Relaxed crystal structures

LiFeSiO4 (Pna21), relaxed in r2SCAN+U:
{"group": "Pna2_1", "cell": {"a": 10.253, "b": 6.667, "c": 5.012}, "sites": [["Li", "4a", 0.1509, 0.5043, 0], ["Fe", "4a", 0.169, 0.0059, 0.0025], ["Si", "4a", 0.4083, 0.2625, 0.0047], ["O", "4a", 0.3814, 0.2698, 0.326], ["O", "4a", 0.5638, 0.2646, 0.9418], ["O", "4a", 0.3413, 0.0588, 0.8876], ["O", "4a", 0.3334, 0.454, 0.8711]]}

BaFeAlO4 (P63), relaxed in r2SCAN+U:
{"group": "P6_3", "cell": {"a": 5.306, "c": 9.013}, "sites": [["Ba", "2a", 0, 0, 0.25], ["Fe", "2b", "1/3", "2/3", 0.0506], ["Al", "2b", "1/3", "2/3", 0.4491], ["O", "2b", "1/3", "2/3", 0.2558], ["O", "6c", 0.6697, 0.0168, 1.0021]]}

LaBeFeO4 (P63), relaxed in r2SCAN+U:
{"group": "P6_3", "cell": {"a": 4.992, "c": 8.204}, "sites": [["La", "2a", 0, 0, 0.25], ["Fe", "2b", "1/3", "2/3", 0.0275], ["Be", "2b", "1/3", "2/3", 0.4421], ["O", "2b", "1/3", "2/3", 0.2487], ["O", "6c", 0.7028, 0.0376, -0.0081]]}

CsFeTiO4 (Pna21), relaxed in r2SCAN+U:
{"group": "Pna2_1", "cell": {"a": 9.272, "b": 9.972, "c": 5.804}, "sites": [["Cs", "4a", 0.5016, 0.2175, 0.75], ["Fe", "4a", 0.1958, 0.0825, 0.233], ["Ti", "4a", 0.3019, 0.4195, 0.2327], ["O", "4a", 0.9955, 0.0757, 0.2386], ["O", "4a", 0.2466, 0.2542, 0.1351], ["O", "4a", 0.2655, 0.0441, 0.5283], ["O", "4a", 0.2672, 0.9572, 0.0198]]}
